Relaxed structures from a DFT study of these cases:
- an O vacancy with added 2 F near the interface of amorphous HfO2 on amorphous In3GaZn2O8
- an O vacancy near the interface of amorphous HfO2 on amorphous In3GaZn2O8

They can include metastable forms and reference structures, such as a clean host or a free molecule. Learned potentials proposed many of the starting structures, and made any amorphous part.

A periodic cell (F2Ga10Hf40In30O159Zn20), relaxed in r2SCAN:
261
Lattice="11 0 0 0 11 0 0 0 26.6804" pbc="T T T"
O 4.341 5.733 0.327
In 1.723 9.244 0.266
O 5.067 0.003 0.513
Ga 0.836 4.077 0.743
O 3.472 8.253 0.724
O 10.505 5.386 0.908
In 9.623 1.829 0.954
Zn 5.07 1.869 1.083
O 0.401 7.778 1.128
O 6.999 5.289 1.426
Zn 6.901 7.378 1.421
O 7.414 9.651 1.48
O 8.848 7.333 1.58
In 9.61 9.383 1.794
O 0.579 2.607 1.91
O 0.697 10.208 1.9
In 1.876 0.949 1.988
O 1.937 5.043 1.985
In 4.863 9.499 1.957
In 3.655 6.497 2.11
Zn 7.22 0.411 2.287
In 8.88 5.257 2.337
O 3.568 2.155 2.41
Ga 0.73 6.449 2.407
O 9.232 0.401 2.48
O 6.424 2.267 2.512
Zn 5.925 4.112 2.467
O 9.138 3.192 2.756
O 5.383 7.601 2.756
O 3.127 10.404 2.928
Zn 3.025 3.788 3.298
O 2.114 7.333 3.293
O 4.593 5.014 3.469
O 5.783 10.701 3.539
O 10.505 5.909 3.665
In 1.533 9.244 3.702
Zn 4.245 0.854 3.823
O 10.259 9.082 3.883
Zn 7.751 2.432 3.971
In 10.989 3.385 3.979
O 7.884 5.618 4.23
O 0.689 1.273 4.251
In 9.947 0.12 4.518
In 5.764 6.581 4.66
In 9.237 7.369 4.67
O 1.854 3.923 4.795
O 8.005 0.685 4.943
O 7.281 8.093 4.871
In 6.637 9.941 5.324
O 3.496 1.36 5.469
O 9.776 3.64 5.631
O 7.039 3.093 5.674
O 3.836 6.916 5.676
Ga 8.074 4.649 5.85
O 1.843 9.293 5.752
In 1.536 1.204 6.221
In 2.611 5.261 6.212
O 4.737 9.719 6.321
O 6.308 5.509 6.355
O 10.666 0.059 6.519
O 9.893 7.965 6.542
Ga 3.352 8.476 6.52
Ga 4.25 0.425 6.883
Zn 5.487 3.593 6.875
In 7.622 1.43 6.958
Zn 0.321 9.19 6.976
O 7.452 10.357 7.208
O 5.56 1.574 7.412
O 8.821 5.332 7.425
O 0.979 5.559 7.408
O 3.811 4.23 7.506
In 10.569 3.989 7.652
O 2.72 0.321 7.872
O 0.853 2.278 7.93
Ga 9.133 7.076 7.92
O 9.074 2.327 8.08
Zn 6.364 6.079 8.158
O 2.835 8.122 8.261
In 10.321 0.589 8.566
O 7.534 7.572 8.736
O 6.335 4.093 8.782
Zn 1.44 6.757 8.904
O 0.496 9.767 8.863
In 7.015 9.678 9.097
O 10.402 7.037 9.264
Zn 5.401 1.308 9.421
Zn 2.148 1.942 9.359
In 2.638 9.837 9.504
In 4.322 4.473 9.568
O 4.947 10.382 9.594
O 7.274 1.204 9.705
In 8.003 3.351 9.736
O 9.051 10.032 9.729
O 10.038 4.241 9.785
O 5.28 6.47 9.779
O 3.986 2.437 9.894
O 2.606 5.7 10.125
Ga 10.51 8.809 10.266
O 10.423 1.197 10.529
O 2.323 0.475 10.737
Ga 9.787 5.926 10.74
O 1.304 7.995 10.715
In 6.98 7.082 11.019
In 3.768 7.215 11.024
O 7.988 5.276 11.119
In 8.52 0.556 11.247
O 1.653 2.967 11.197
O 6.622 9.117 11.161
O 9.153 7.668 11.331
In 10.593 3.02 11.578
O 3.514 9.155 11.595
Ga 5.12 10.151 11.573
O 8.463 2.706 11.777
O 4.111 4.261 11.812
Zn 0.802 0.389 11.872
In 3.607 2.04 11.989
In 1.958 4.847 11.97
O 10.829 9.696 12.094
O 10.816 5.242 12.161
O 5.434 0.914 12.261
O 5.388 6.778 12.533
Zn 8.139 4.302 12.821
In 1.403 8.337 12.764
O 8.082 10.683 13.034
O 2.719 6.505 13.145
In 9.166 8.79 13.112
O 10.827 1.525 13.151
Ga 4.567 5.243 13.295
O 2.582 0.994 13.536
F 6.341 4.251 13.659
O 5.195 9.846 13.661
O 1.2 3.982 13.904
O 10.77 7.487 13.852
Zn 5.845 8.021 13.992
O 7.723 7.735 14.076
Hf 6.405 0.353 14.226
F 3.972 3.508 14.155
Zn 3.38 10.397 14.322
O 9.096 4.688 14.401
Hf 10.963 5.586 14.394
Zn 9.806 0.774 14.682
Hf 1.215 2.106 14.659
O 2.242 8.777 14.658
O 4.523 5.624 15.123
O 5.326 1.831 15.166
O 0.494 0.004 15.41
O 8.128 0.405 15.399
Zn 8.234 6.661 15.528
Hf 3.155 7.108 15.473
O 10.426 2.528 15.601
Hf 5.646 3.861 15.709
O 4.889 8.15 15.695
O 1.498 5.944 15.827
O 5.926 10.735 16.227
O 2.437 2.341 16.255
O 7.432 2.796 16.33
O 9.988 5.946 16.26
O 3.129 10.695 16.286
Hf 9.166 3.872 16.422
O 6.959 5.349 16.35
Hf 1.336 9.781 16.68
Hf 4.36 1.146 16.881
O 7.644 7.902 17.055
Hf 5.845 8.94 17.25
Hf 7.781 0.912 17.3
O 4.641 3.413 17.321
O 2.53 7.863 17.333
O 10.815 8.286 17.37
O 0.13 4.116 17.597
Hf 0.621 6.389 17.649
O 9.486 10.673 17.664
Hf 2.002 3.306 17.92
O 9.236 2.083 18.218
O 8.617 4.644 18.228
O 5.952 1.279 18.335
Hf 7.063 6.001 18.308
Hf 9.048 8.79 18.336
O 5.287 7.378 18.435
O 4.498 9.935 18.542
O 1.29 10.681 18.482
O 7.25 10.021 18.562
O 3.372 1.885 18.685
O 2.179 5.186 18.711
O 0.886 2.13 19.13
Hf 10.472 0.559 19.235
O 5.962 4.814 19.328
Hf 10.046 3.674 19.425
Hf 3.598 8.162 19.375
Hf 5.238 3.001 19.455
O 10.671 5.877 19.503
O 8.328 7.17 19.482
O 1.486 7.728 19.761
O 10.01 9.471 20.001
Hf 2.502 0.676 20.101
Hf 5.918 10.719 20.063
O 6.82 2.443 20.519
Hf 1.522 5.784 20.639
O 4.517 1.046 20.743
O 9.813 1.938 20.697
O 8.717 4.493 20.736
O 3.621 6.588 20.658
O 2.72 9.714 20.746
O 5.096 9.055 20.926
O 0.629 0.183 21.008
O 0.483 3.989 21.031
O 4.275 3.693 21.138
Hf 9.284 6.345 21.132
Hf 0.701 9.072 21.203
O 7.343 10.684 21.418
O 2.291 1.925 21.723
O 0.092 6.976 21.886
Hf 7.493 3.486 22.007
Hf 0.304 2.144 22.081
O 8.028 7.613 22.094
Hf 4.393 5.498 22.213
O 6.406 5.203 22.38
O 2.254 5.633 22.534
Hf 3.908 9.135 22.597
Hf 4.147 2.152 22.656
Hf 8.209 9.523 22.676
O 1.964 8.558 22.828
O 10.224 9.396 22.805
O 4.188 0.034 23.121
O 8.847 5.356 23.085
O 6.187 2.361 23.261
O 8.906 2.602 23.277
O 4.802 7.364 23.278
O 4.033 4.056 23.623
O 0.601 0.67 23.727
O 0.438 3.249 23.812
Hf 7.257 6.584 23.805
Hf 1.348 6.86 23.826
O 7.271 8.644 24.272
O 8.617 10.914 24.264
Hf 9.727 4.2 24.543
O 3.214 1.841 24.564
Hf 7.525 1.698 24.681
Hf 10.51 10.245 24.699
O 6.133 0.184 24.922
O 10.929 5.902 24.906
O 3.748 9.196 24.861
O 5.757 5.785 25.001
O 2.802 6.298 25.051
O 0.583 8.496 25.244
Hf 4.125 0.119 25.264
Hf 1.174 1.891 25.27
O 8.046 3.505 25.489
O 8.402 6.265 25.495
Hf 3.864 4.304 25.595
Hf 4.485 7.374 25.593
Hf 7.28 9.889 26.083
O 10.844 0.564 26.206
O 10.6 3.119 26.197
O 9.288 9.146 26.223
O 5.297 3.135 26.347
O 2.17 3.507 26.283
Zn 6.76 4.676 26.305
Hf 10.028 7.107 26.356
O 2.383 0.305 26.507
O 7.927 0.96 26.643
O 6.039 8.285 26.563

A periodic cell (F2Ga10Hf40In30O159Zn20), relaxed in r2SCAN:
261
Lattice="11 0 0 0 11 0 0 0 26.6804" pbc="T T T"
O 4.341 5.735 0.327
In 1.727 9.257 0.27
O 5.066 0.006 0.525
Ga 0.843 4.083 0.745
O 3.473 8.258 0.735
O 10.515 5.394 0.91
In 9.629 1.831 0.959
Zn 5.074 1.878 1.076
O 0.408 7.785 1.13
O 6.997 5.303 1.439
Zn 6.915 7.401 1.43
O 7.431 9.643 1.482
O 8.863 7.339 1.596
In 9.634 9.386 1.807
O 0.585 2.614 1.914
O 0.724 10.199 1.929
In 1.878 0.948 2.019
O 1.943 5.039 1.999
In 4.863 9.502 1.967
In 3.666 6.495 2.11
Zn 7.234 0.411 2.268
In 8.886 5.261 2.331
O 3.571 2.16 2.405
Ga 0.741 6.456 2.405
O 9.249 0.399 2.49
O 6.413 2.263 2.53
Zn 5.936 4.112 2.479
O 9.136 3.194 2.756
O 5.388 7.604 2.763
O 3.145 10.409 2.968
Zn 3.03 3.787 3.303
O 2.129 7.322 3.306
O 4.597 5.014 3.48
O 5.812 10.698 3.54
O 10.524 5.899 3.665
Zn 4.294 0.876 3.806
In 1.577 9.231 3.755
O 10.299 9.081 3.905
Zn 7.763 2.408 3.973
In 10.993 3.407 3.961
O 0.709 1.288 4.244
O 7.904 5.618 4.227
In 9.978 0.121 4.533
In 5.79 6.581 4.654
In 9.261 7.367 4.675
O 1.867 3.887 4.823
O 7.304 8.092 4.861
O 8.041 0.683 4.96
In 6.665 9.94 5.324
O 3.549 1.387 5.453
O 9.813 3.678 5.632
O 7.079 3.077 5.681
O 3.888 6.906 5.725
Ga 8.095 4.646 5.843
O 1.893 9.182 5.817
In 1.579 1.324 6.198
In 2.641 5.263 6.198
O 6.325 5.491 6.337
O 4.763 9.722 6.34
O 10.748 0.071 6.524
O 9.907 7.974 6.546
Ga 3.421 8.445 6.608
Zn 5.506 3.568 6.831
Ga 4.28 0.439 6.871
In 7.643 1.409 6.995
Zn 0.344 9.185 6.983
O 7.501 10.331 7.195
O 5.583 1.572 7.432
O 8.822 5.353 7.426
O 1.033 5.598 7.418
O 3.826 4.192 7.471
In 10.601 4.033 7.636
O 2.733 0.385 7.835
O 0.891 2.345 7.912
Ga 9.137 7.106 7.931
O 9.121 2.331 8.07
Zn 6.44 6.075 8.129
O 3.001 8.095 8.414
In 10.37 0.57 8.56
O 6.373 4.063 8.733
O 7.543 7.595 8.743
O 0.586 9.732 8.876
Zn 1.422 6.697 8.976
In 7.061 9.729 9.114
O 10.398 7.043 9.269
Zn 2.153 2.049 9.366
Zn 5.441 1.318 9.477
In 4.374 4.461 9.508
In 2.693 9.966 9.453
O 7.316 1.058 9.627
O 4.926 10.387 9.576
In 8.073 3.421 9.658
O 9.132 10.01 9.723
O 10.097 4.303 9.751
O 5.356 6.393 9.757
O 4.031 2.485 9.917
O 2.713 5.626 10.169
Ga 10.566 8.784 10.276
O 10.503 1.179 10.503
O 2.334 0.546 10.73
In 3.768 7.368 10.657
O 1.311 7.82 10.743
Ga 9.796 5.934 10.784
O 1.678 3.027 11.149
In 7.016 7.085 11.059
O 6.611 9.123 11.142
In 8.571 0.569 11.235
O 8.005 5.267 11.162
O 9.178 7.678 11.346
In 10.642 3.038 11.521
O 8.545 2.712 11.568
O 3.473 9.173 11.561
Ga 5.11 10.157 11.584
Zn 0.817 0.387 11.89
In 3.572 1.983 11.973
In 2.005 4.863 12.045
O 5.426 0.935 12.137
O 10.929 9.659 12.076
O 4.026 4.108 12.225
O 10.858 5.234 12.173
O 5.307 6.925 12.449
In 1.48 8.302 12.769
Zn 8.067 4.074 12.865
O 8.187 10.691 13.047
O 10.788 1.546 13.124
In 9.225 8.795 13.127
Ga 4.574 5.467 13.29
O 2.695 6.51 13.306
O 2.543 1.006 13.554
O 5.198 9.965 13.631
F 6.303 4.574 13.725
F 7.355 2.277 13.754
O 1.202 3.943 13.945
O 10.794 7.48 13.858
Zn 5.872 8.168 13.915
O 7.718 7.728 14.011
Hf 6.436 0.548 14.223
O 9.1 4.649 14.389
Hf 10.947 5.566 14.388
Zn 3.391 10.418 14.351
Zn 9.689 0.761 14.603
Hf 1.125 2.055 14.695
O 2.245 8.791 14.701
O 5.087 1.999 15.077
O 4.312 5.351 15.123
O 0.431 10.996 15.39
O 8.091 0.29 15.473
Zn 8.223 6.708 15.506
Hf 3.114 7.061 15.475
O 10.347 2.48 15.625
O 4.908 8.046 15.629
Hf 5.737 3.885 15.759
O 1.453 5.928 15.864
O 2.411 2.424 16.238
O 5.82 10.854 16.196
O 9.947 5.958 16.254
O 3.072 10.761 16.297
O 7.406 2.771 16.408
Hf 9.148 3.885 16.427
O 6.976 5.39 16.356
Hf 1.308 9.793 16.665
Hf 4.309 1.234 16.858
O 7.616 7.944 17.032
Hf 5.8 8.98 17.182
Hf 7.761 0.907 17.34
O 4.692 3.449 17.348
O 2.504 7.876 17.328
O 10.78 8.3 17.367
O 0.073 4.12 17.597
Hf 0.573 6.409 17.654
O 9.477 10.687 17.699
Hf 1.95 3.336 17.925
O 8.579 4.652 18.239
O 9.211 2.081 18.271
Hf 7.043 6.041 18.324
Hf 9.02 8.812 18.331
O 5.911 1.288 18.355
O 5.276 7.415 18.386
O 4.473 9.927 18.523
O 7.205 10.034 18.519
O 1.266 10.697 18.48
O 3.34 1.937 18.683
O 2.139 5.204 18.709
O 0.857 2.146 19.142
Hf 10.453 0.571 19.259
Hf 10.005 3.681 19.442
O 5.947 4.861 19.358
Hf 3.575 8.173 19.357
Hf 5.233 3.028 19.456
O 10.642 5.891 19.511
O 8.305 7.195 19.485
O 1.463 7.74 19.761
O 9.988 9.473 20.013
Hf 5.88 10.718 20.038
Hf 2.482 0.695 20.088
O 6.811 2.475 20.529
Hf 1.502 5.8 20.641
O 3.607 6.591 20.639
O 4.497 1.052 20.736
O 9.796 1.954 20.734
O 2.704 9.729 20.735
O 8.698 4.518 20.755
O 5.07 9.051 20.911
O 0.62 0.195 21.019
O 0.469 4.006 21.038
O 4.262 3.702 21.141
Hf 9.27 6.368 21.139
Hf 0.686 9.086 21.201
O 7.321 10.676 21.385
O 2.284 1.936 21.723
O 0.079 6.989 21.894
Hf 7.481 3.502 22.024
Hf 0.303 2.163 22.09
O 8.014 7.633 22.101
Hf 4.383 5.51 22.199
O 6.396 5.219 22.393
O 2.25 5.653 22.532
Hf 3.895 9.145 22.589
Hf 4.139 2.16 22.652
Hf 8.194 9.548 22.672
O 1.952 8.573 22.827
O 10.207 9.413 22.81
O 4.189 0.04 23.123
O 8.84 5.376 23.101
O 6.177 2.371 23.275
O 8.888 2.621 23.304
O 4.786 7.377 23.277
O 4.024 4.069 23.617
O 0.595 0.681 23.738
O 0.432 3.261 23.823
Hf 7.252 6.601 23.811
Hf 1.345 6.875 23.829
O 7.262 8.662 24.274
O 8.605 10.933 24.272
O 3.211 1.848 24.564
Hf 9.722 4.21 24.554
Hf 7.511 1.72 24.704
Hf 10.5 10.254 24.701
O 6.128 0.195 24.937
O 10.924 5.916 24.908
O 3.735 9.206 24.869
O 5.753 5.799 25.004
O 2.796 6.308 25.057
O 0.582 8.509 25.248
Hf 4.122 0.126 25.267
Hf 1.173 1.895 25.279
O 8.05 3.518 25.522
O 8.395 6.285 25.509
Hf 3.866 4.31 25.589
Hf 4.478 7.385 25.594
Hf 7.279 9.893 26.087
O 10.844 0.565 26.219
O 10.603 3.123 26.205
O 9.288 9.153 26.226
O 5.305 3.136 26.335
O 2.173 3.517 26.282
Zn 6.757 4.701 26.313
Hf 10.031 7.12 26.357
O 2.385 0.318 26.519
O 6.036 8.292 26.568
O 7.919 0.966 26.668

A periodic cell (F2Ga10Hf40In30O159Zn20, charge +1, net moment 1 μB), relaxed in r2SCAN:
261
Lattice="11 0 0 0 11 0 0 0 26.6804" pbc="T T T"
O 4.335 5.732 0.33
In 1.725 9.255 0.273
O 5.068 -0.001 0.523
Ga 0.839 4.08 0.745
O 3.472 8.256 0.738
O 10.512 5.392 0.909
In 9.63 1.826 0.96
Zn 5.076 1.872 1.072
O 0.406 7.783 1.131
O 6.994 5.298 1.44
Zn 6.914 7.398 1.429
O 7.431 9.642 1.483
O 8.862 7.337 1.599
In 9.635 9.384 1.809
O 0.58 2.611 1.912
O 0.725 10.198 1.933
In 1.879 0.947 2.017
O 1.939 5.034 2.004
In 4.864 9.5 1.971
In 3.665 6.492 2.116
Zn 7.234 0.407 2.273
In 8.883 5.258 2.331
O 3.571 2.16 2.4
Ga 0.74 6.454 2.406
O 9.249 0.397 2.492
O 6.407 2.257 2.537
Zn 5.929 4.107 2.476
O 9.135 3.193 2.763
O 5.39 7.6 2.765
O 3.148 10.41 2.97
Zn 3.026 3.782 3.303
O 2.128 7.317 3.313
O 4.595 5.01 3.487
O 5.817 10.694 3.547
O 10.525 5.892 3.667
Zn 4.303 0.882 3.796
In 1.583 9.23 3.756
O 10.305 9.083 3.91
Zn 7.76 2.406 3.972
In 10.99 3.413 3.958
O 0.711 1.294 4.244
O 7.909 5.619 4.232
In 9.987 0.123 4.532
In 5.798 6.579 4.651
In 9.267 7.368 4.673
O 1.867 3.87 4.834
O 7.309 8.088 4.877
O 8.05 0.684 4.964
In 6.674 9.939 5.329
O 3.559 1.397 5.446
O 9.82 3.68 5.644
O 7.094 3.078 5.69
O 3.897 6.905 5.729
Ga 8.104 4.651 5.847
O 1.905 9.188 5.823
In 1.589 1.348 6.189
In 2.65 5.263 6.183
O 6.331 5.492 6.342
O 4.773 9.725 6.354
O 10.76 0.086 6.53
O 9.916 7.976 6.547
Ga 3.432 8.446 6.605
Zn 5.516 3.57 6.818
Ga 4.292 0.449 6.855
In 7.668 1.412 6.992
Zn 0.346 9.197 6.975
O 7.516 10.335 7.2
O 5.602 1.572 7.431
O 8.823 5.356 7.441
O 1.05 5.594 7.421
O 3.83 4.179 7.459
In 10.612 4.04 7.633
O 2.755 0.414 7.842
O 0.897 2.346 7.927
Ga 9.147 7.112 7.933
O 9.134 2.327 8.101
Zn 6.452 6.094 8.124
O 3.019 8.092 8.42
In 10.41 0.588 8.572
O 6.378 4.072 8.732
O 7.559 7.607 8.764
O 0.61 9.744 8.876
Zn 1.43 6.689 8.973
In 7.087 9.747 9.122
O 10.412 7.056 9.268
Zn 2.19 2.045 9.351
In 2.717 9.971 9.435
Zn 5.447 1.321 9.456
In 4.383 4.473 9.482
O 7.315 1.047 9.648
O 4.944 10.384 9.597
In 8.079 3.45 9.655
O 9.164 10.034 9.734
O 10.11 4.32 9.752
O 5.369 6.405 9.757
O 4.051 2.498 9.926
O 2.724 5.612 10.18
Ga 10.595 8.799 10.274
O 10.549 1.178 10.544
In 3.766 7.373 10.633
O 2.364 0.545 10.72
O 1.328 7.812 10.737
Ga 9.816 5.955 10.787
In 7.03 7.108 11.056
In 8.587 0.576 11.234
O 1.688 3.005 11.178
O 8.024 5.287 11.171
O 6.664 9.163 11.179
O 9.205 7.698 11.346
In 10.647 3.072 11.501
O 8.558 2.722 11.559
O 3.489 9.167 11.571
Ga 5.122 10.159 11.586
Zn 0.868 0.412 11.909
In 3.593 1.992 11.971
In 2.021 4.851 12.063
O 10.978 9.677 12.084
O 5.429 0.937 12.173
O 10.876 5.237 12.175
O 4.025 4.096 12.269
O 5.328 6.929 12.452
In 1.503 8.291 12.761
Zn 8.069 4.085 12.859
O 10.741 1.55 13.14
In 9.27 8.787 13.133
O 8.297 10.727 13.092
Ga 4.589 5.479 13.295
O 2.705 6.499 13.318
O 2.48 0.963 13.5
O 5.203 9.966 13.639
F 6.307 4.55 13.729
F 7.394 2.255 13.755
O 10.816 7.468 13.856
Zn 5.886 8.168 13.92
O 1.173 3.9 13.966
O 7.737 7.749 14.011
Hf 6.391 0.572 14.242
Zn 3.389 10.393 14.344
O 9.116 4.618 14.389
Hf 10.954 5.552 14.399
Zn 9.587 0.776 14.507
Hf 1.133 2 14.708
O 2.238 8.788 14.7
O 5.063 2.003 15.067
O 4.328 5.365 15.133
O 0.397 0 15.372
O 8.062 0.283 15.485
Zn 8.233 6.743 15.515
Hf 3.109 7.063 15.479
O 10.262 2.413 15.585
O 4.902 8.054 15.624
Hf 5.718 3.89 15.765
O 1.453 5.921 15.867
O 2.389 2.411 16.229
O 5.801 10.862 16.195
O 7.018 5.364 16.343
O 9.937 5.971 16.252
O 3.05 10.775 16.271
O 7.375 2.76 16.408
Hf 9.089 3.916 16.442
Hf 1.285 9.797 16.659
Hf 4.295 1.228 16.874
O 7.6 7.941 17.036
Hf 5.784 8.982 17.186
O 4.661 3.441 17.342
O 2.479 7.882 17.32
Hf 7.75 0.911 17.358
O 10.766 8.314 17.359
O 0.049 4.068 17.53
Hf 0.574 6.434 17.654
O 9.46 10.69 17.704
Hf 1.939 3.335 17.921
O 9.207 2.091 18.244
O 8.57 4.659 18.244
Hf 7.03 6.054 18.322
Hf 9.005 8.817 18.338
O 5.9 1.287 18.36
O 5.261 7.416 18.379
O 4.454 9.934 18.509
O 7.189 10.033 18.517
O 1.253 10.708 18.464
O 3.323 1.927 18.677
O 2.113 5.196 18.696
O 0.846 2.156 19.14
Hf 10.448 0.569 19.259
O 5.932 4.86 19.331
Hf 10.007 3.679 19.441
Hf 3.561 8.176 19.369
Hf 5.221 3.03 19.464
O 10.636 5.87 19.483
O 8.294 7.192 19.484
O 1.449 7.735 19.745
O 9.979 9.473 20.008
Hf 5.863 10.714 20.046
Hf 2.472 0.697 20.099
O 6.803 2.483 20.524
Hf 1.491 5.796 20.643
O 3.591 6.581 20.629
O 4.484 1.052 20.735
O 9.785 1.954 20.718
O 8.692 4.51 20.745
O 2.686 9.727 20.729
O 5.046 9.043 20.898
O 0.606 0.193 21.014
O 0.456 4.006 21.037
O 4.25 3.703 21.138
Hf 9.259 6.359 21.142
Hf 0.673 9.082 21.204
O 7.307 10.666 21.383
O 2.269 1.936 21.727
O 0.071 6.983 21.874
Hf 7.476 3.503 22.028
Hf 0.285 2.159 22.098
O 8.01 7.628 22.099
Hf 4.373 5.511 22.205
O 6.387 5.218 22.387
O 2.239 5.651 22.53
Hf 3.883 9.142 22.597
Hf 4.131 2.16 22.658
Hf 8.187 9.543 22.675
O 1.943 8.568 22.822
O 10.202 9.406 22.807
O 4.181 0.038 23.12
O 8.832 5.367 23.092
O 6.174 2.368 23.269
O 8.894 2.615 23.294
O 4.776 7.375 23.269
O 4.019 4.068 23.618
O 0.586 0.681 23.734
O 0.432 3.261 23.822
Hf 7.246 6.597 23.814
Hf 1.342 6.871 23.838
O 7.255 8.658 24.272
O 8.603 10.928 24.268
O 3.208 1.845 24.564
Hf 9.72 4.207 24.554
Hf 7.509 1.713 24.7
Hf 10.496 10.25 24.703
O 6.125 0.193 24.934
O 10.918 5.914 24.904
O 3.732 9.202 24.866
O 5.746 5.798 25.003
O 2.793 6.306 25.057
O 0.58 8.505 25.248
Hf 4.119 0.123 25.269
Hf 1.17 1.892 25.28
O 8.04 3.518 25.506
O 8.392 6.28 25.506
Hf 3.863 4.307 25.593
Hf 4.475 7.383 25.602
Hf 7.275 9.892 26.09
O 10.843 0.558 26.218
O 10.596 3.118 26.202
O 9.284 9.149 26.225
O 5.303 3.136 26.337
O 2.168 3.514 26.281
Zn 6.754 4.698 26.313
Hf 10.027 7.117 26.358
O 2.384 0.315 26.518
O 6.035 8.288 26.569
O 7.918 0.966 26.664
